Relaxed structures from a DFT study of TiN (Fm-3m); in tension along [221]

They can include metastable forms, forms that only their symmetry keeps from distorting, and reference structures, such as a clean host or a free molecule. Many lattices were held, and may come from another functional.

The crystal (TiN), relaxed in r2SCAN with its tensile strain held at 1% and its other strains free:
{"group": "C2/m", "cell": {"a": 5.176, "b": 2.984, "c": 3.017, "beta": 125.2}, "sites": [["N", "2d", 0, 0.5, 0.5], ["Ti", "2a", 0, 0, 0]]}

The crystal (TiN), relaxed in r2SCAN with its tensile strain held at 2.5% and its other strains free:
{"group": "C2/m", "cell": {"a": 5.17, "b": 2.971, "c": 3.057, "beta": 125.17}, "sites": [["N", "2d", 0, 0.5, 0.5], ["Ti", "2a", 0, 0, 0]]}

The crystal (TiN), relaxed in r2SCAN with its tensile strain held at 5% and its other strains free:
{"group": "C2/m", "cell": {"a": 5.158, "b": 2.954, "c": 3.123, "beta": 125.18}, "sites": [["N", "2d", 0, 0.5, 0.5], ["Ti", "2a", 0, 0, 0]]}

The crystal (TiN), relaxed in r2SCAN with its tensile strain held at 7.5% and its other strains free:
{"group": "C2/m", "cell": {"a": 5.155, "b": 2.937, "c": 3.193, "beta": 125.36}, "sites": [["N", "2d", 0, 0.5, 0.5], ["Ti", "2a", 0, 0, 0]]}

The crystal (TiN), relaxed in r2SCAN with its tensile strain held at 10% and its other strains free:
{"group": "C2/m", "cell": {"a": 5.151, "b": 2.926, "c": 3.265, "beta": 125.64}, "sites": [["N", "2d", 0, 0.5, 0.5], ["Ti", "2a", 0, 0, 0]]}

The crystal (TiN), relaxed in r2SCAN with its tensile strain held at 12.5% and its other strains free:
{"group": "C2/m", "cell": {"a": 5.16, "b": 2.911, "c": 3.34, "beta": 126.13}, "sites": [["N", "2d", 0, 0.5, 0.5], ["Ti", "2a", 0, 0, 0]]}

The crystal (TiN), relaxed in r2SCAN with its tensile strain held at 15% and its other strains free:
{"group": "C2/m", "cell": {"a": 5.164, "b": 2.903, "c": 3.417, "beta": 126.69}, "sites": [["N", "2d", 0, 0.5, 0.5], ["Ti", "2a", 0, 0, 0]]}

The crystal (TiN), relaxed in r2SCAN with its tensile strain held at 17.5% and its other strains free:
{"group": "C2/m", "cell": {"a": 5.181, "b": 2.892, "c": 3.496, "beta": 127.36}, "sites": [["N", "2d", 0, 0.5, 0.5], ["Ti", "2a", 0, 0, 0]]}

The crystal (TiN), relaxed in r2SCAN with its tensile strain held at 20% and its other strains free:
{"group": "C2/m", "cell": {"a": 5.194, "b": 2.884, "c": 3.575, "beta": 128.04}, "sites": [["N", "2d", 0, 0.5, 0.5], ["Ti", "2a", 0, 0, 0]]}

The crystal (TiN), relaxed in r2SCAN with its tensile strain held at 22.5% and its other strains free:
{"group": "C2/m", "cell": {"a": 5.212, "b": 2.877, "c": 3.654, "beta": 128.75}, "sites": [["N", "2d", 0, 0.5, 0.5], ["Ti", "2a", 0, 0, 0]]}

The crystal (TiN), relaxed in r2SCAN with its tensile strain held at 25% and its other strains free:
{"group": "C2/m", "cell": {"a": 5.228, "b": 2.879, "c": 3.733, "beta": 129.43}, "sites": [["N", "2d", 0, 0.5, 0.5], ["Ti", "2a", 0, 0, 0]]}

The crystal (TiN), relaxed in r2SCAN with its tensile strain held at 27.5% and its other strains free:
{"group": "C2/m", "cell": {"a": 5.256, "b": 2.881, "c": 3.814, "beta": 130.19}, "sites": [["N", "2d", 0, 0.5, 0.5], ["Ti", "2a", 0, 0, 0]]}

The crystal (TiN), relaxed in r2SCAN with its tensile strain held at 32.5% and its other strains free:
{"group": "C2/m", "cell": {"a": 5.319, "b": 2.883, "c": 3.976, "beta": 131.65}, "sites": [["N", "2d", 0, 0.5, 0.5], ["Ti", "2a", 0, 0, 0]]}

The crystal (TiN), relaxed in r2SCAN with its tensile strain held at 35% and its other strains free:
{"group": "C2/m", "cell": {"a": 5.359, "b": 2.885, "c": 3.988, "beta": 131.23}, "sites": [["N", "2c", 0, 0, 0.5], ["Ti", "2a", 0, 0, 0]]}

The crystal (TiN), relaxed in r2SCAN with its tensile strain held at 37.5% and its other strains free:
{"group": "C2/m", "cell": {"a": 5.393, "b": 2.891, "c": 3.972, "beta": 130.38}, "sites": [["N", "2c", 0, 0, 0.5], ["Ti", "2a", 0, 0, 0]]}

The crystal (TiN), relaxed in r2SCAN with its tensile strain held at 30% and its other strains free:
{"group": "C2/m", "cell": {"a": 5.286, "b": 2.881, "c": 3.894, "beta": 130.88}, "sites": [["N", "2d", 0, 0.5, 0.5], ["Ti", "2a", 0, 0, 0]]}

The crystal (TiN), relaxed in PBEsol with its tensile strain held at 1% and its other strains free:
{"group": "C2/m", "cell": {"a": 5.143, "b": 2.963, "c": 2.998, "beta": 125.19}, "sites": [["N", "2d", 0, 0.5, 0.5], ["Ti", "2a", 0, 0, 0]]}

The crystal (TiN), relaxed in PBEsol with its tensile strain held at 2.5% and its other strains free:
{"group": "C2/m", "cell": {"a": 5.136, "b": 2.95, "c": 3.036, "beta": 125.14}, "sites": [["N", "2d", 0, 0.5, 0.5], ["Ti", "2a", 0, 0, 0]]}

The crystal (TiN), relaxed in PBEsol with its tensile strain held at 5% and its other strains free:
{"group": "C2/m", "cell": {"a": 5.125, "b": 2.93, "c": 3.102, "beta": 125.11}, "sites": [["N", "2d", 0, 0.5, 0.5], ["Ti", "2a", 0, 0, 0]]}

The crystal (TiN), relaxed in PBEsol with its tensile strain held at 7.5% and its other strains free:
{"group": "C2/m", "cell": {"a": 5.121, "b": 2.912, "c": 3.17, "beta": 125.24}, "sites": [["N", "2d", 0, 0.5, 0.5], ["Ti", "2a", 0, 0, 0]]}

The crystal (TiN), relaxed in PBEsol with its tensile strain held at 10% and its other strains free:
{"group": "C2/m", "cell": {"a": 5.116, "b": 2.898, "c": 3.24, "beta": 125.45}, "sites": [["N", "2d", 0, 0.5, 0.5], ["Ti", "2a", 0, 0, 0]]}

The crystal (TiN), relaxed in PBEsol with its tensile strain held at 12.5% and its other strains free:
{"group": "C2/m", "cell": {"a": 5.123, "b": 2.881, "c": 3.314, "beta": 125.88}, "sites": [["N", "2d", 0, 0.5, 0.5], ["Ti", "2a", 0, 0, 0]]}

The crystal (TiN), relaxed in PBEsol with its tensile strain held at 15% and its other strains free:
{"group": "C2/m", "cell": {"a": 5.125, "b": 2.872, "c": 3.389, "beta": 126.37}, "sites": [["N", "2d", 0, 0.5, 0.5], ["Ti", "2a", 0, 0, 0]]}

The crystal (TiN), relaxed in PBEsol with its tensile strain held at 17.5% and its other strains free:
{"group": "C2/m", "cell": {"a": 5.142, "b": 2.859, "c": 3.466, "beta": 126.97}, "sites": [["N", "2d", 0, 0.5, 0.5], ["Ti", "2a", 0, 0, 0]]}

The crystal (TiN), relaxed in PBEsol with its tensile strain held at 20% and its other strains free:
{"group": "C2/m", "cell": {"a": 5.15, "b": 2.851, "c": 3.543, "beta": 127.59}, "sites": [["N", "2d", 0, 0.5, 0.5], ["Ti", "2a", 0, 0, 0]]}

The crystal (TiN), relaxed in PBEsol with its tensile strain held at 22.5% and its other strains free:
{"group": "C2/m", "cell": {"a": 5.166, "b": 2.844, "c": 3.621, "beta": 128.27}, "sites": [["N", "2d", 0, 0.5, 0.5], ["Ti", "2a", 0, 0, 0]]}

The crystal (TiN), relaxed in PBEsol with its tensile strain held at 25% and its other strains free:
{"group": "C2/m", "cell": {"a": 5.176, "b": 2.847, "c": 3.698, "beta": 128.87}, "sites": [["N", "2d", 0, 0.5, 0.5], ["Ti", "2a", 0, 0, 0]]}

The crystal (TiN), relaxed in PBEsol with its tensile strain held at 27.5% and its other strains free:
{"group": "C2/m", "cell": {"a": 5.196, "b": 2.849, "c": 3.775, "beta": 129.51}, "sites": [["N", "2d", 0, 0.5, 0.5], ["Ti", "2a", 0, 0, 0]]}

The crystal (TiN), relaxed in PBEsol with its tensile strain held at 30% and its other strains free:
{"group": "C2/m", "cell": {"a": 5.218, "b": 2.851, "c": 3.854, "beta": 130.2}, "sites": [["N", "2d", 0, 0.5, 0.5], ["Ti", "2a", 0, 0, 0]]}

The crystal (TiN), relaxed in PBEsol with its tensile strain held at 35% and its other strains free:
{"group": "C2/m", "cell": {"a": 5.267, "b": 2.859, "c": 3.98, "beta": 130.99}, "sites": [["N", "2c", 0, 0, 0.5], ["Ti", "2a", 0, 0, 0]]}

The crystal (TiN), relaxed in PBEsol with its tensile strain held at 37.5% and its other strains free:
{"group": "C2/m", "cell": {"a": 5.297, "b": 2.865, "c": 3.965, "beta": 130.11}, "sites": [["N", "2c", 0, 0, 0.5], ["Ti", "2a", 0, 0, 0]]}

The crystal (TiN), relaxed in PBEsol with its tensile strain held at 32.5% and its other strains free:
{"group": "C2/m", "cell": {"a": 5.241, "b": 2.855, "c": 3.931, "beta": 130.79}, "sites": [["N", "2d", 0, 0.5, 0.5], ["Ti", "2a", 0, 0, 0]]}

The crystal (TiN), relaxed in RPBE with its tensile strain held at 1% and its other strains free:
{"group": "C2/m", "cell": {"a": 5.227, "b": 3.013, "c": 3.047, "beta": 125.21}, "sites": [["N", "2d", 0, 0.5, 0.5], ["Ti", "2a", 0, 0, 0]]}

The crystal (TiN), relaxed in RPBE with its tensile strain held at 2.5% and its other strains free:
{"group": "C2/m", "cell": {"a": 5.22, "b": 3.001, "c": 3.087, "beta": 125.17}, "sites": [["N", "2d", 0, 0.5, 0.5], ["Ti", "2a", 0, 0, 0]]}

The crystal (TiN), relaxed in RPBE with its tensile strain held at 5% and its other strains free:
{"group": "C2/m", "cell": {"a": 5.21, "b": 2.983, "c": 3.154, "beta": 125.21}, "sites": [["N", "2d", 0, 0.5, 0.5], ["Ti", "2a", 0, 0, 0]]}

The crystal (TiN), relaxed in RPBE with its tensile strain held at 7.5% and its other strains free:
{"group": "C2/m", "cell": {"a": 5.203, "b": 2.968, "c": 3.224, "beta": 125.37}, "sites": [["N", "2d", 0, 0.5, 0.5], ["Ti", "2a", 0, 0, 0]]}

The crystal (TiN), relaxed in RPBE with its tensile strain held at 10% and its other strains free:
{"group": "C2/m", "cell": {"a": 5.201, "b": 2.956, "c": 3.297, "beta": 125.68}, "sites": [["N", "2d", 0, 0.5, 0.5], ["Ti", "2a", 0, 0, 0]]}

The crystal (TiN), relaxed in RPBE with its tensile strain held at 12.5% and its other strains free:
{"group": "C2/m", "cell": {"a": 5.206, "b": 2.945, "c": 3.373, "beta": 126.16}, "sites": [["N", "2d", 0, 0.5, 0.5], ["Ti", "2a", 0, 0, 0]]}

The crystal (TiN), relaxed in RPBE with its tensile strain held at 15% and its other strains free:
{"group": "C2/m", "cell": {"a": 5.214, "b": 2.935, "c": 3.451, "beta": 126.74}, "sites": [["N", "2d", 0, 0.5, 0.5], ["Ti", "2a", 0, 0, 0]]}

The crystal (TiN), relaxed in RPBE with its tensile strain held at 17.5% and its other strains free:
{"group": "C2/m", "cell": {"a": 5.225, "b": 2.929, "c": 3.53, "beta": 127.41}, "sites": [["N", "2d", 0, 0.5, 0.5], ["Ti", "2a", 0, 0, 0]]}

The crystal (TiN), relaxed in RPBE with its tensile strain held at 20% and its other strains free:
{"group": "C2/m", "cell": {"a": 5.24, "b": 2.922, "c": 3.611, "beta": 128.15}, "sites": [["N", "2d", 0, 0.5, 0.5], ["Ti", "2a", 0, 0, 0]]}

The crystal (TiN), relaxed in RPBE with its tensile strain held at 22.5% and its other strains free:
{"group": "C2/m", "cell": {"a": 5.256, "b": 2.918, "c": 3.69, "beta": 128.78}, "sites": [["N", "2d", 0, 0.5, 0.5], ["Ti", "2a", 0, 0, 0]]}

The crystal (TiN), relaxed in RPBE with its tensile strain held at 25% and its other strains free:
{"group": "C2/m", "cell": {"a": 5.27, "b": 2.922, "c": 3.769, "beta": 129.44}, "sites": [["N", "2d", 0, 0.5, 0.5], ["Ti", "2a", 0, 0, 0]]}

The crystal (TiN), relaxed in RPBE with its tensile strain held at 32.5% and its other strains free:
{"group": "C2/m", "cell": {"a": 5.349, "b": 2.935, "c": 4.009, "beta": 131.48}, "sites": [["N", "2d", 0, 0.5, 0.5], ["Ti", "2a", 0, 0, 0]]}

The crystal (TiN), relaxed in RPBE with its tensile strain held at 35% and its other strains free:
{"group": "C2/m", "cell": {"a": 5.38, "b": 2.942, "c": 4.015, "beta": 130.99}, "sites": [["N", "2c", 0, 0, 0.5], ["Ti", "2a", 0, 0, 0]]}

The crystal (TiN), relaxed in RPBE with its tensile strain held at 30% and its other strains free:
{"group": "C2/m", "cell": {"a": 5.32, "b": 2.929, "c": 3.929, "beta": 130.8}, "sites": [["N", "2d", 0, 0.5, 0.5], ["Ti", "2a", 0, 0, 0]]}

The crystal (TiN), relaxed in RPBE with its tensile strain held at 27.5% and its other strains free:
{"group": "C2/m", "cell": {"a": 5.295, "b": 2.925, "c": 3.849, "beta": 130.12}, "sites": [["N", "2d", 0, 0.5, 0.5], ["Ti", "2a", 0, 0, 0]]}
